Relaxed structures from a DFT study of an adlayer of iPr-amd on Ni(111)

They can include metastable forms and reference structures, such as a clean host or a free molecule. Learned potentials proposed many of the starting structures, and made any amorphous part.

A slab (C8H17N2Ni100, net moment 63.6 μB), relaxed in rev-vdW-DF2 with the first 50 atoms held:
127
Lattice="12.3637 0 0 -6.1818 10.7072 0 0 0 27.5" pbc="T T F"
Ni 0 0 6
Ni 2.473 0 6
Ni 4.946 0 6
Ni 7.418 0 6
Ni 9.891 0 6
Ni -1.236 2.141 6
Ni 1.236 2.141 6
Ni 3.709 2.141 6
Ni 6.182 2.141 6
Ni 8.655 2.141 6
Ni -2.473 4.283 6
Ni 0 4.283 6
Ni 2.473 4.283 6
Ni 4.946 4.283 6
Ni 7.418 4.283 6
Ni -3.709 6.424 6
Ni -1.236 6.424 6
Ni 1.236 6.424 6
Ni 3.709 6.424 6
Ni 6.182 6.424 6
Ni -4.946 8.566 6
Ni -2.473 8.566 6
Ni 0 8.566 6
Ni 2.473 8.566 6
Ni 4.946 8.566 6
Ni 0 1.428 8.019
Ni 2.473 1.428 8.019
Ni 4.946 1.428 8.019
Ni 7.418 1.428 8.019
Ni 9.891 1.428 8.019
Ni -1.236 3.569 8.019
Ni 1.236 3.569 8.019
Ni 3.709 3.569 8.019
Ni 6.182 3.569 8.019
Ni 8.655 3.569 8.019
Ni -2.473 5.71 8.019
Ni 0 5.71 8.019
Ni 2.473 5.71 8.019
Ni 4.946 5.71 8.019
Ni 7.418 5.71 8.019
Ni -3.709 7.852 8.019
Ni -1.236 7.852 8.019
Ni 1.236 7.852 8.019
Ni 3.709 7.852 8.019
Ni 6.182 7.852 8.019
Ni -4.946 9.993 8.019
Ni -2.473 9.993 8.019
Ni 0 9.993 8.019
Ni 2.473 9.993 8.019
Ni 4.946 9.993 8.019
Ni 6.171 0.714 10.033
Ni 8.646 0.725 10.023
Ni 11.125 0.715 10.012
Ni 0.006 2.844 10.024
Ni 2.478 2.847 10.028
Ni 4.942 2.847 10.034
Ni 7.414 2.867 10.034
Ni 9.882 2.862 10.021
Ni -1.234 4.986 10.017
Ni 1.241 4.991 10.032
Ni 3.713 4.993 10.033
Ni 6.184 5.001 10.032
Ni -2.474 7.136 10.02
Ni 0.01 7.139 10.016
Ni 2.478 7.139 10.029
Ni 4.947 7.137 10.026
Ni -1.243 9.275 10.039
Ni 1.24 9.287 10.021
Ni 3.708 9.284 10.019
Ni 6.187 9.272 10.044
Ni 1.253 0.694 10.056
Ni 3.683 0.69 10.08
Ni 8.651 5.028 10.063
Ni 7.42 7.162 10.085
Ni -3.713 9.271 10.072
Ni 7.418 0.01 12.029
Ni 9.857 0.01 12.004
Ni 12.296 0.043 11.99
Ni 1.244 2.146 12.012
Ni 3.71 2.131 12.034
Ni 6.183 2.148 12.036
Ni 8.645 2.153 12.029
Ni 11.109 2.163 12.006
Ni 0.016 4.261 12.026
Ni 2.48 4.274 12.032
Ni 4.941 4.272 12.036
Ni 7.418 4.3 12.035
Ni 9.892 4.277 12.018
Ni -1.161 6.375 11.975
Ni 1.262 6.414 12.026
Ni 3.703 6.415 12.034
Ni 6.145 6.409 12.023
Ni -2.369 8.527 12.045
Ni 0.05 8.571 12.006
Ni 2.468 8.567 12.03
Ni 4.886 8.56 12.008
Ni -1.213 10.706 12.032
Ni -3.68 6.445 12.146
Ni 7.296 8.603 12.207
Ni -3.687 10.651 12.223
N -3.09 7.616 13.587
N -4.33 9.673 13.848
H -0.428 0.749 14.044
H -1.222 6.839 14.028
C -4.249 8.301 14.035
H 1.9 1.732 14.37
C -2.117 7.128 14.631
H -2.952 5.119 14.714
H 5.328 9.86 14.73
H 7.198 6.54 14.837
C 12.128 0.047 14.886
H -1.334 9.13 14.944
C -4.932 10.449 14.992
C 7.246 7.611 15.066
H 6.223 8.007 15.053
C 2.059 1.021 15.202
H 3.136 0.809 15.262
C -2.53 5.872 15.399
C -1.691 8.276 15.541
H 11.781 0.557 15.799
H -1.63 5.438 15.862
H -4.776 9.823 15.885
H 1.737 1.511 16.134
H 7.647 7.728 16.088
H -3.253 6.074 16.2
H -0.875 7.943 16.199
H -2.52 8.617 16.181

A slab (C8H17N2Ni100, net moment 64.2 μB), relaxed in rev-vdW-DF2 with the first 50 atoms held:
127
Lattice="12.3637 0 0 -6.1818 10.7072 0 0 0 27.5" pbc="T T F"
Ni 0 0 6
Ni 2.473 0 6
Ni 4.946 0 6
Ni 7.418 0 6
Ni 9.891 0 6
Ni -1.236 2.141 6
Ni 1.236 2.141 6
Ni 3.709 2.141 6
Ni 6.182 2.141 6
Ni 8.655 2.141 6
Ni -2.473 4.283 6
Ni 0 4.283 6
Ni 2.473 4.283 6
Ni 4.946 4.283 6
Ni 7.418 4.283 6
Ni -3.709 6.424 6
Ni -1.236 6.424 6
Ni 1.236 6.424 6
Ni 3.709 6.424 6
Ni 6.182 6.424 6
Ni -4.946 8.566 6
Ni -2.473 8.566 6
Ni 0 8.566 6
Ni 2.473 8.566 6
Ni 4.946 8.566 6
Ni 0 1.428 8.019
Ni 2.473 1.428 8.019
Ni 4.946 1.428 8.019
Ni 7.418 1.428 8.019
Ni 9.891 1.428 8.019
Ni -1.236 3.569 8.019
Ni 1.236 3.569 8.019
Ni 3.709 3.569 8.019
Ni 6.182 3.569 8.019
Ni 8.655 3.569 8.019
Ni -2.473 5.71 8.019
Ni 0 5.71 8.019
Ni 2.473 5.71 8.019
Ni 4.946 5.71 8.019
Ni 7.418 5.71 8.019
Ni -3.709 7.852 8.019
Ni -1.236 7.852 8.019
Ni 1.236 7.852 8.019
Ni 3.709 7.852 8.019
Ni 6.182 7.852 8.019
Ni -4.946 9.993 8.019
Ni -2.473 9.993 8.019
Ni 0 9.993 8.019
Ni 2.473 9.993 8.019
Ni 4.946 9.993 8.019
Ni 1.238 0.718 10.03
Ni 3.717 0.718 10.027
Ni 6.186 0.708 10.018
Ni 8.652 0.709 10.02
Ni 11.122 0.718 10.027
Ni 0.001 2.859 10.034
Ni 2.475 2.859 10.033
Ni 4.95 2.861 10.024
Ni 7.42 2.869 10.034
Ni 9.891 2.862 10.023
Ni -1.242 4.998 10.034
Ni 1.237 4.999 10.033
Ni 3.715 4.999 10.033
Ni -0.007 7.133 10.036
Ni 2.479 7.134 10.036
Ni 7.42 7.129 10.047
Ni -3.7 9.284 10.011
Ni -1.234 9.272 10.024
Ni 1.237 9.269 10.028
Ni 3.708 9.274 10.026
Ni 6.176 9.284 10.013
Ni 6.195 5.004 10.073
Ni 8.64 4.999 10.078
Ni -2.5 7.118 10.075
Ni 4.971 7.123 10.074
Ni -0.01 0.03 12.019
Ni 2.481 0.03 12.018
Ni -1.233 2.147 12.03
Ni 3.704 2.147 12.028
Ni 6.166 2.102 11.987
Ni 8.68 2.11 11.986
Ni 1.236 2.153 12.034
Ni -2.456 4.28 12.027
Ni 0.001 4.288 12.035
Ni 2.468 4.289 12.035
Ni 4.921 4.287 12.02
Ni -1.243 6.424 12.04
Ni 1.234 6.427 12.036
Ni 3.708 6.428 12.04
Ni -4.946 8.641 11.953
Ni -2.457 8.582 12.01
Ni -0.001 8.564 12.031
Ni 2.469 8.565 12.032
Ni 4.925 8.588 12.016
Ni -1.24 10.701 12.027
Ni 1.237 10.691 12.018
Ni 3.708 10.705 12.027
Ni 7.41 4.225 12.137
Ni 8.627 6.44 12.196
Ni 6.201 6.474 12.181
H -4.829 8.628 13.743
H 6.883 2.236 13.89
N 7.418 6.548 13.884
N 7.244 4.247 14.04
H -2.69 7.88 14.61
C 7.505 7.873 14.579
C 7.02 2.954 14.738
C 7.272 5.411 14.654
H 9.136 2.474 14.777
H 5.349 7.977 14.848
H 4.895 3.342 14.999
C -3.525 8.133 15.284
C 6.264 8.306 15.366
H 6.243 9.406 15.405
C 8.268 2.436 15.455
C 5.718 2.846 15.537
H -3.452 9.205 15.524
H 5.455 1.781 15.626
H 8.11 1.385 15.742
C 7.085 5.5 16.147
H -3.389 7.57 16.218
H 8.518 3.001 16.364
H 6.018 5.632 16.378
H 6.242 7.939 16.4
H 5.781 3.259 16.552
H 7.428 4.588 16.637
H 7.629 6.339 16.581

A slab (C8H17N2Ni100, net moment 63.8 μB), relaxed in rev-vdW-DF2 with the first 50 atoms held:
127
Lattice="12.3637 0 0 -6.1818 10.7072 0 0 0 27.5" pbc="T T F"
Ni 0 0 6
Ni 2.473 0 6
Ni 4.946 0 6
Ni 7.418 0 6
Ni 9.891 0 6
Ni -1.236 2.141 6
Ni 1.236 2.141 6
Ni 3.709 2.141 6
Ni 6.182 2.141 6
Ni 8.655 2.141 6
Ni -2.473 4.283 6
Ni 0 4.283 6
Ni 2.473 4.283 6
Ni 4.946 4.283 6
Ni 7.418 4.283 6
Ni -3.709 6.424 6
Ni -1.236 6.424 6
Ni 1.236 6.424 6
Ni 3.709 6.424 6
Ni 6.182 6.424 6
Ni -4.946 8.566 6
Ni -2.473 8.566 6
Ni 0 8.566 6
Ni 2.473 8.566 6
Ni 4.946 8.566 6
Ni 0 1.428 8.019
Ni 2.473 1.428 8.019
Ni 4.946 1.428 8.019
Ni 7.418 1.428 8.019
Ni 9.891 1.428 8.019
Ni -1.236 3.569 8.019
Ni 1.236 3.569 8.019
Ni 3.709 3.569 8.019
Ni 6.182 3.569 8.019
Ni 8.655 3.569 8.019
Ni -2.473 5.71 8.019
Ni 0 5.71 8.019
Ni 2.473 5.71 8.019
Ni 4.946 5.71 8.019
Ni 7.418 5.71 8.019
Ni -3.709 7.852 8.019
Ni -1.236 7.852 8.019
Ni 1.236 7.852 8.019
Ni 3.709 7.852 8.019
Ni 6.182 7.852 8.019
Ni -4.946 9.993 8.019
Ni -2.473 9.993 8.019
Ni 0 9.993 8.019
Ni 2.473 9.993 8.019
Ni 4.946 9.993 8.019
Ni 1.237 0.714 10.027
Ni 3.718 0.714 10.021
Ni 6.197 0.715 10.025
Ni 8.667 0.711 10.035
Ni 11.13 0.711 10.032
Ni 4.951 2.849 10.021
Ni -0.003 2.855 10.034
Ni 2.473 2.851 10.03
Ni 7.423 2.862 10.032
Ni 9.887 2.863 10.035
Ni -1.245 4.997 10.031
Ni 1.23 4.996 10.034
Ni 3.706 4.988 10.017
Ni 6.181 5.005 10.041
Ni -2.495 7.131 10.045
Ni -0.009 7.141 10.026
Ni 2.464 7.141 10.018
Ni 4.944 7.141 10.025
Ni -3.72 9.28 10.036
Ni -1.229 9.283 10.011
Ni 1.249 9.284 10.024
Ni 8.648 5.027 10.078
Ni 7.41 7.147 10.063
Ni 3.74 9.266 10.068
Ni 6.198 9.269 10.082
Ni -0.002 0.046 12.021
Ni 4.966 0.019 12.017
Ni 7.428 0.001 12.031
Ni 2.497 0.058 12.009
Ni 3.708 2.146 12.031
Ni 6.183 2.134 12.03
Ni 8.655 2.136 12.036
Ni 1.227 2.154 12.034
Ni 11.114 2.154 12.035
Ni 4.919 4.237 12.007
Ni -0.018 4.284 12.036
Ni 2.446 4.268 12.027
Ni 7.399 4.256 12.033
Ni 9.875 4.292 12.04
Ni -1.24 6.42 12.011
Ni 1.204 6.424 12.029
Ni 3.625 6.386 11.978
Ni 6.096 6.352 12.05
Ni -2.405 8.61 11.964
Ni 0.018 8.573 12.019
Ni 2.464 8.566 12.021
Ni 3.721 10.698 12.036
Ni 8.576 6.422 12.181
Ni 4.956 8.526 12.157
Ni -4.86 8.662 12.178
N 5.708 7.419 13.611
N -4.263 7.589 13.761
H 4.068 6.223 14
H -2.227 7.447 14.012
C 6.861 8.103 14.068
H -2.8 9.92 14.485
C 4.763 6.829 14.63
C -3.07 7.749 14.672
H 3.473 8.585 14.733
H 6.085 5.134 14.953
H 5.667 9.62 14.984
H -4.971 9.992 14.971
C 6.665 9.187 15.104
C -2.691 9.12 15.237
H 8.987 5.698 15.337
C 3.877 7.809 15.402
C 5.496 5.852 15.543
H -1.624 9.08 15.505
C -3.176 6.689 15.769
H 3.026 7.247 15.816
H 4.765 5.293 16.146
H 6.762 8.793 16.131
H -3.254 9.388 16.14
H 6.17 6.378 16.237
H 4.399 8.289 16.241
H -2.228 6.646 16.324
H -3.976 6.935 16.484

A slab (C8H17N2Ni100, net moment 64.3 μB), relaxed in rev-vdW-DF2 with the first 50 atoms held:
127
Lattice="12.3637 0 0 -6.1818 10.7072 0 0 0 27.5" pbc="T T F"
Ni 0 0 6
Ni 2.473 0 6
Ni 4.946 0 6
Ni 7.418 0 6
Ni 9.891 0 6
Ni -1.236 2.141 6
Ni 1.236 2.141 6
Ni 3.709 2.141 6
Ni 6.182 2.141 6
Ni 8.655 2.141 6
Ni -2.473 4.283 6
Ni 0 4.283 6
Ni 2.473 4.283 6
Ni 4.946 4.283 6
Ni 7.418 4.283 6
Ni -3.709 6.424 6
Ni -1.236 6.424 6
Ni 1.236 6.424 6
Ni 3.709 6.424 6
Ni 6.182 6.424 6
Ni -4.946 8.566 6
Ni -2.473 8.566 6
Ni 0 8.566 6
Ni 2.473 8.566 6
Ni 4.946 8.566 6
Ni 0 1.428 8.019
Ni 2.473 1.428 8.019
Ni 4.946 1.428 8.019
Ni 7.418 1.428 8.019
Ni 9.891 1.428 8.019
Ni -1.236 3.569 8.019
Ni 1.236 3.569 8.019
Ni 3.709 3.569 8.019
Ni 6.182 3.569 8.019
Ni 8.655 3.569 8.019
Ni -2.473 5.71 8.019
Ni 0 5.71 8.019
Ni 2.473 5.71 8.019
Ni 4.946 5.71 8.019
Ni 7.418 5.71 8.019
Ni -3.709 7.852 8.019
Ni -1.236 7.852 8.019
Ni 1.236 7.852 8.019
Ni 3.709 7.852 8.019
Ni 6.182 7.852 8.019
Ni -4.946 9.993 8.019
Ni -2.473 9.993 8.019
Ni 0 9.993 8.019
Ni 2.473 9.993 8.019
Ni 4.946 9.993 8.019
Ni 1.239 0.714 10.033
Ni 3.713 0.714 10.031
Ni 6.185 0.717 10.03
Ni 8.652 0.715 10.026
Ni 11.126 0.712 10.031
Ni 0.002 2.856 10.033
Ni 2.473 2.855 10.033
Ni 4.947 2.859 10.027
Ni 9.891 2.858 10.024
Ni -1.236 5 10.028
Ni 1.239 4.998 10.031
Ni 3.714 4.994 10.027
Ni -2.478 7.135 10.034
Ni 0.002 7.139 10.031
Ni 2.478 7.138 10.03
Ni -3.705 9.278 10.028
Ni -1.234 9.279 10.031
Ni 1.236 9.279 10.028
Ni 3.71 9.276 10.026
Ni 6.185 9.278 10.024
Ni 7.416 2.877 10.053
Ni 6.19 5.001 10.074
Ni 8.638 4.99 10.056
Ni 4.963 7.124 10.054
Ni 7.404 7.127 10.056
Ni -0.001 0.01 12.026
Ni 2.473 0.006 12.031
Ni 9.887 0.001 12.029
Ni -1.231 2.14 12.026
Ni 1.233 2.143 12.035
Ni 3.698 2.138 12.032
Ni 6.16 2.125 12.012
Ni 8.663 2.122 12.002
Ni -2.447 4.29 12.01
Ni 0.003 4.285 12.031
Ni 2.461 4.28 12.032
Ni 4.916 4.268 12.021
Ni -3.681 6.445 12.024
Ni -1.227 6.431 12.032
Ni 1.231 6.427 12.032
Ni 3.681 6.418 12.012
Ni -4.93 8.59 12.01
Ni -2.465 8.575 12.032
Ni 0 8.569 12.032
Ni 2.464 8.569 12.027
Ni 4.93 8.588 12.002
Ni -1.239 10.706 12.033
Ni 1.232 10.702 12.027
Ni 7.424 4.285 12.184
Ni 6.184 6.432 12.184
H 8.35 2.557 13.911
H 5.17 8.108 13.908
N 7.375 4.35 14.096
N 6.223 6.36 14.095
H -2.363 4.166 14.708
H -4.976 8.717 14.72
C 8.053 3.214 14.768
C 6.776 5.342 14.77
C 5.581 7.518 14.767
H 6.198 2.127 15.078
H 3.703 6.468 15.059
C 9.388 3.585 15.418
C 6.572 8.482 15.424
C 7.148 2.305 15.606
C 4.336 7.193 15.596
H 7.646 1.331 15.732
H 9.941 2.666 15.664
H 3.748 8.114 15.728
H 6.056 9.424 15.665
H 9.287 4.175 16.34
C 6.669 5.281 16.277
H 7.023 8.098 16.35
H 6.927 2.698 16.606
H 5.749 4.746 16.556
H 4.558 6.793 16.594
H 7.513 4.752 16.721
H 6.627 6.276 16.72

A slab (C8H17N2Ni100, net moment 64.4 μB), relaxed in rev-vdW-DF2 with the first 50 atoms held:
127
Lattice="12.3637 0 0 -6.1818 10.7072 0 0 0 27.5" pbc="T T F"
Ni 0 0 6
Ni 2.473 0 6
Ni 4.946 0 6
Ni 7.418 0 6
Ni 9.891 0 6
Ni -1.236 2.141 6
Ni 1.236 2.141 6
Ni 3.709 2.141 6
Ni 6.182 2.141 6
Ni 8.655 2.141 6
Ni -2.473 4.283 6
Ni 0 4.283 6
Ni 2.473 4.283 6
Ni 4.946 4.283 6
Ni 7.418 4.283 6
Ni -3.709 6.424 6
Ni -1.236 6.424 6
Ni 1.236 6.424 6
Ni 3.709 6.424 6
Ni 6.182 6.424 6
Ni -4.946 8.566 6
Ni -2.473 8.566 6
Ni 0 8.566 6
Ni 2.473 8.566 6
Ni 4.946 8.566 6
Ni 0 1.428 8.019
Ni 2.473 1.428 8.019
Ni 4.946 1.428 8.019
Ni 7.418 1.428 8.019
Ni 9.891 1.428 8.019
Ni -1.236 3.569 8.019
Ni 1.236 3.569 8.019
Ni 3.709 3.569 8.019
Ni 6.182 3.569 8.019
Ni 8.655 3.569 8.019
Ni -2.473 5.71 8.019
Ni 0 5.71 8.019
Ni 2.473 5.71 8.019
Ni 4.946 5.71 8.019
Ni 7.418 5.71 8.019
Ni -3.709 7.852 8.019
Ni -1.236 7.852 8.019
Ni 1.236 7.852 8.019
Ni 3.709 7.852 8.019
Ni 6.182 7.852 8.019
Ni -4.946 9.993 8.019
Ni -2.473 9.993 8.019
Ni 0 9.993 8.019
Ni 2.473 9.993 8.019
Ni 4.946 9.993 8.019
Ni 1.247 0.706 10.034
Ni 6.17 0.706 10.047
Ni 8.66 0.719 10.02
Ni 11.133 0.717 10.027
Ni 2.489 2.846 10.037
Ni -0.006 2.858 10.01
Ni 7.408 2.851 10.033
Ni 9.884 2.861 10.025
Ni -1.244 4.999 10.024
Ni 1.238 4.989 10.026
Ni 3.716 4.993 10.028
Ni 6.179 4.991 10.037
Ni 8.648 5 10.033
Ni -2.475 7.147 10.032
Ni 0 7.131 10.022
Ni 2.475 7.133 10.032
Ni 4.949 7.136 10.034
Ni 7.421 7.143 10.037
Ni -1.235 9.289 10.039
Ni 1.243 9.279 10.015
Ni 3.715 9.28 10.031
Ni 6.186 9.277 10.03
Ni 3.713 0.71 10.087
Ni 4.922 2.837 10.079
Ni -3.708 9.309 10.075
Ni 7.463 0.006 11.987
Ni 9.897 0.002 12.029
Ni 8.655 2.148 12.029
Ni 11.102 2.15 12.016
Ni 1.175 2.176 11.954
Ni 6.199 2.152 12.032
Ni -0.019 4.301 12.015
Ni 2.477 4.301 12.006
Ni 4.939 4.282 12.04
Ni 7.415 4.286 12.035
Ni 9.883 4.289 12.03
Ni -1.242 6.421 12.027
Ni 1.241 6.414 12.029
Ni 3.713 6.424 12.034
Ni 6.18 6.424 12.036
Ni 8.649 6.424 12.035
Ni -2.482 8.544 12.023
Ni 0.03 8.528 11.986
Ni 2.49 8.558 12.02
Ni 4.945 8.562 12.034
Ni 7.41 8.569 12.042
Ni 6.161 10.696 12.012
Ni -1.182 10.667 12.133
Ni 2.456 0.029 12.182
Ni 3.703 2.116 12.198
H 1.261 2.281 13.74
N 2.992 1.123 13.88
H 0.279 9.211 13.892
N -1.285 10.525 14.039
C 1.892 1.866 14.576
H 2.982 3.74 14.616
C 3.899 0.421 14.651
C -0.28 9.684 14.738
H 0.708 0.059 14.834
H 7.373 0.571 14.79
H -1.676 8.033 14.987
C 2.344 3.143 15.289
C 0.885 1.013 15.355
H -0.074 1.552 15.39
H 1.457 3.746 15.536
C -0.837 8.497 15.53
C 0.786 10.507 15.465
H -0.045 7.738 15.618
H 1.615 9.846 15.76
C 3.717 0.291 16.141
H 2.902 2.969 16.219
H 6.593 0.299 16.37
H 1.185 0.804 16.39
H -3.117 10.139 16.36
H -1.167 8.753 16.545
H 4.673 0.125 16.638
H 3.261 1.178 16.58

A slab (C16H34N4Ni100, net moment 63.5 μB), relaxed in rev-vdW-DF2 with the first 50 atoms held:
154
Lattice="12.3637 0 0 -6.1818 10.7072 0 0 0 27.5" pbc="T T F"
Ni 0 0 6
Ni 2.473 0 6
Ni 4.946 0 6
Ni 7.418 0 6
Ni 9.891 0 6
Ni -1.236 2.141 6
Ni 1.236 2.141 6
Ni 3.709 2.141 6
Ni 6.182 2.141 6
Ni 8.655 2.141 6
Ni -2.473 4.283 6
Ni 0 4.283 6
Ni 2.473 4.283 6
Ni 4.946 4.283 6
Ni 7.418 4.283 6
Ni -3.709 6.424 6
Ni -1.236 6.424 6
Ni 1.236 6.424 6
Ni 3.709 6.424 6
Ni 6.182 6.424 6
Ni -4.946 8.566 6
Ni -2.473 8.566 6
Ni 0 8.566 6
Ni 2.473 8.566 6
Ni 4.946 8.566 6
Ni 0 1.428 8.019
Ni 2.473 1.428 8.019
Ni 4.946 1.428 8.019
Ni 7.418 1.428 8.019
Ni 9.891 1.428 8.019
Ni -1.236 3.569 8.019
Ni 1.236 3.569 8.019
Ni 3.709 3.569 8.019
Ni 6.182 3.569 8.019
Ni 8.655 3.569 8.019
Ni -2.473 5.71 8.019
Ni 0 5.71 8.019
Ni 2.473 5.71 8.019
Ni 4.946 5.71 8.019
Ni 7.418 5.71 8.019
Ni -3.709 7.852 8.019
Ni -1.236 7.852 8.019
Ni 1.236 7.852 8.019
Ni 3.709 7.852 8.019
Ni 6.182 7.852 8.019
Ni -4.946 9.993 8.019
Ni -2.473 9.993 8.019
Ni 0 9.993 8.019
Ni 2.473 9.993 8.019
Ni 4.946 9.993 8.019
Ni 6.166 0.698 10.006
Ni 8.645 0.722 10.017
Ni 11.125 0.716 10.007
Ni 0.016 2.842 10.017
Ni 4.933 2.848 10.04
Ni 7.426 2.871 10.003
Ni 9.892 2.866 10.012
Ni -1.229 4.991 10.007
Ni 1.258 4.98 10.043
Ni 8.654 5.035 10.05
Ni -2.481 7.144 10.024
Ni 0.004 7.138 10.005
Ni 2.481 7.133 10.016
Ni 4.947 7.131 10.019
Ni -1.257 9.273 10.043
Ni 1.235 9.276 10.013
Ni 3.706 9.282 10.012
Ni 6.187 9.273 10.03
Ni 1.257 0.702 10.053
Ni 3.675 0.725 10.145
Ni 2.491 2.861 10.082
Ni 3.715 4.977 10.07
Ni 6.163 4.985 10.06
Ni 7.415 7.161 10.076
Ni -3.713 9.283 10.084
Ni 6.254 2.104 11.931
Ni 9.863 0.005 11.997
Ni 12.299 0.039 11.973
Ni 1.239 2.135 12.014
Ni 8.68 2.146 12.008
Ni -1.247 2.158 12.005
Ni -2.468 4.279 12.013
Ni -0.015 4.255 11.995
Ni 7.453 4.308 12.003
Ni -1.178 6.379 11.967
Ni 1.237 6.443 11.983
Ni 3.715 6.435 12.012
Ni 6.144 6.405 12.018
Ni 0.04 8.568 12.011
Ni 2.468 8.567 12.021
Ni 4.882 8.562 11.996
Ni -1.21 10.675 12.022
Ni 1.254 10.689 12.012
Ni -3.692 6.452 12.137
Ni -2.381 8.525 12.084
Ni 3.765 2.137 12.213
Ni 4.991 4.23 12.161
Ni 2.455 4.305 12.169
Ni 7.283 8.601 12.184
Ni -3.698 10.661 12.258
N -3.168 7.625 13.613
H 6.336 2.088 13.708
N 4.541 3.142 13.895
N -4.434 9.679 13.864
H 1.165 5.866 13.963
C -4.347 8.301 14.028
H 11.651 0.613 14.071
N 2.659 4.473 14.075
H -1.382 6.716 14.11
H 1.491 1.739 14.342
C 5.704 2.469 14.558
H 5.165 9.663 14.646
H 4.785 0.515 14.653
C 3.668 3.868 14.671
H 9.121 5.11 14.678
C -2.276 7.054 14.684
H 6.765 4.347 14.766
C 1.744 5.393 14.792
H 7.081 6.528 14.776
H 3.248 6.96 14.885
C 5.713 10.587 14.87
H 0.07 4.026 14.962
C 7.108 7.596 15.017
H 6.083 7.978 14.951
C -5.14 10.41 14.982
H -1.327 8.963 15.069
C 1.695 1.064 15.194
H 2.781 0.973 15.302
C 5.389 1.171 15.301
H 7.688 2.915 15.262
C 6.691 3.383 15.293
C -2.814 5.817 15.406
H 6.337 0.649 15.51
C 2.418 6.574 15.502
C 0.685 4.665 15.618
H 1.683 7.388 15.6
C -1.815 8.155 15.635
H 11.504 0.299 15.812
H -1.984 5.307 15.912
H -4.933 9.813 15.886
H 1.278 1.528 16.103
H 0.031 5.41 16.093
H 7.453 7.714 16.059
C 3.894 4.002 16.157
H 8.797 6.052 16.17
H -2.658 8.584 16.202
H 4.863 1.306 16.257
H 6.438 3.563 16.346
H 1.1 4.032 16.415
H 4.593 4.827 16.359
H -1.095 7.749 16.363
H 2.795 6.339 16.506
H 4.318 3.092 16.584
H 2.962 4.217 16.682

A slab (C16H34N4Ni100, net moment 64.1 μB), relaxed in rev-vdW-DF2 with the first 50 atoms held:
154
Lattice="12.3637 0 0 -6.1818 10.7072 0 0 0 27.5" pbc="T T F"
Ni 0 0 6
Ni 2.473 0 6
Ni 4.946 0 6
Ni 7.418 0 6
Ni 9.891 0 6
Ni -1.236 2.141 6
Ni 1.236 2.141 6
Ni 3.709 2.141 6
Ni 6.182 2.141 6
Ni 8.655 2.141 6
Ni -2.473 4.283 6
Ni 0 4.283 6
Ni 2.473 4.283 6
Ni 4.946 4.283 6
Ni 7.418 4.283 6
Ni -3.709 6.424 6
Ni -1.236 6.424 6
Ni 1.236 6.424 6
Ni 3.709 6.424 6
Ni 6.182 6.424 6
Ni -4.946 8.566 6
Ni -2.473 8.566 6
Ni 0 8.566 6
Ni 2.473 8.566 6
Ni 4.946 8.566 6
Ni 0 1.428 8.019
Ni 2.473 1.428 8.019
Ni 4.946 1.428 8.019
Ni 7.418 1.428 8.019
Ni 9.891 1.428 8.019
Ni -1.236 3.569 8.019
Ni 1.236 3.569 8.019
Ni 3.709 3.569 8.019
Ni 6.182 3.569 8.019
Ni 8.655 3.569 8.019
Ni -2.473 5.71 8.019
Ni 0 5.71 8.019
Ni 2.473 5.71 8.019
Ni 4.946 5.71 8.019
Ni 7.418 5.71 8.019
Ni -3.709 7.852 8.019
Ni -1.236 7.852 8.019
Ni 1.236 7.852 8.019
Ni 3.709 7.852 8.019
Ni 6.182 7.852 8.019
Ni -4.946 9.993 8.019
Ni -2.473 9.993 8.019
Ni 0 9.993 8.019
Ni 2.473 9.993 8.019
Ni 4.946 9.993 8.019
Ni 1.238 0.721 9.998
Ni 3.718 0.711 10.016
Ni 6.196 0.708 10.015
Ni 11.112 0.723 10.045
Ni 7.435 2.846 10.037
Ni 2.468 2.852 10.008
Ni 4.946 2.856 10.015
Ni 1.23 5.008 10.048
Ni 3.705 4.998 10.009
Ni 6.181 4.996 10.016
Ni 8.664 4.988 10.02
Ni -2.456 7.126 10.034
Ni 2.464 7.14 10.046
Ni 4.945 7.144 10.013
Ni 7.425 7.131 10.017
Ni -3.712 9.281 10.004
Ni -1.217 9.27 10.029
Ni 6.176 9.276 10.001
Ni 8.664 0.72 10.085
Ni 9.891 2.848 10.079
Ni -0.03 2.852 10.069
Ni -1.234 5.022 10.078
Ni 0.007 7.133 10.091
Ni 1.219 9.266 10.076
Ni 3.7 9.308 10.072
Ni -2.525 8.597 11.945
Ni -6.127 10.676 11.94
Ni 2.482 0.013 11.999
Ni 4.946 0.015 12
Ni 1.254 2.146 12.002
Ni 3.706 2.135 12.02
Ni 6.143 2.135 11.982
Ni 2.49 4.244 11.98
Ni -2.468 4.31 12.033
Ni -0.005 4.262 12.036
Ni 4.946 4.279 12.007
Ni 7.393 4.312 11.991
Ni 3.752 6.418 11.989
Ni 6.186 6.428 12.025
Ni 8.641 6.417 12.006
Ni 4.953 8.547 12.01
Ni 2.491 8.586 12.035
Ni 7.412 8.551 11.996
Ni 1.218 10.695 12.034
Ni 1.299 6.393 12.148
Ni 9.931 0.006 12.206
Ni 11.137 2.111 12.184
Ni 8.603 2.178 12.154
Ni -1.233 6.452 12.205
Ni -0.016 8.552 12.186
H 0.17 0.207 13.742
H -2.384 8.785 13.743
N 10.621 1.005 13.899
N -0.717 7.552 13.897
H 7.176 3.624 13.98
H 3.275 5.878 13.968
N 8.666 2.23 14.071
N 1.324 6.475 14.066
H 6.068 1.539 14.516
H 2.027 3.885 14.535
H -3.217 6.604 14.486
H 4.899 9.077 14.486
C 11.812 0.405 14.582
C -1.839 8.27 14.582
C 9.643 1.588 14.676
C 0.283 7.005 14.673
C 7.634 3.014 14.794
C 2.523 5.981 14.786
H 0.214 2.388 15.03
H -0.529 9.946 15.022
C -2.919 7.387 15.203
C 5.429 9.73 15.2
C 6.481 2.163 15.327
C 2.364 4.564 15.337
H 9.122 4.462 15.44
H -3.809 8.005 15.404
H 3.04 8.001 15.401
H 6.418 9.279 15.385
H 1.305 1.056 15.467
C 0.25 1.375 15.459
C -1.417 9.459 15.454
H -2.231 10.202 15.457
H 5.674 2.823 15.682
H 3.34 4.199 15.694
C 8.168 4.045 15.794
H 4.238 6.761 15.826
C 3.159 6.971 15.768
H 7.446 4.875 15.859
H -2.63 6.902 16.147
H 6.773 1.501 16.157
C 9.689 1.498 16.183
H 1.647 4.496 16.17
C 0.197 7.023 16.18
H 4.879 9.726 16.152
H 10.181 0.585 16.517
H -0.093 1.411 16.502
H -0.836 6.992 16.526
H -1.21 9.189 16.498
H 8.678 1.507 16.597
H 10.236 2.353 16.607
H 0.719 6.162 16.604
H 0.662 7.934 16.584
H 8.307 3.647 16.809
H 2.753 6.907 16.787
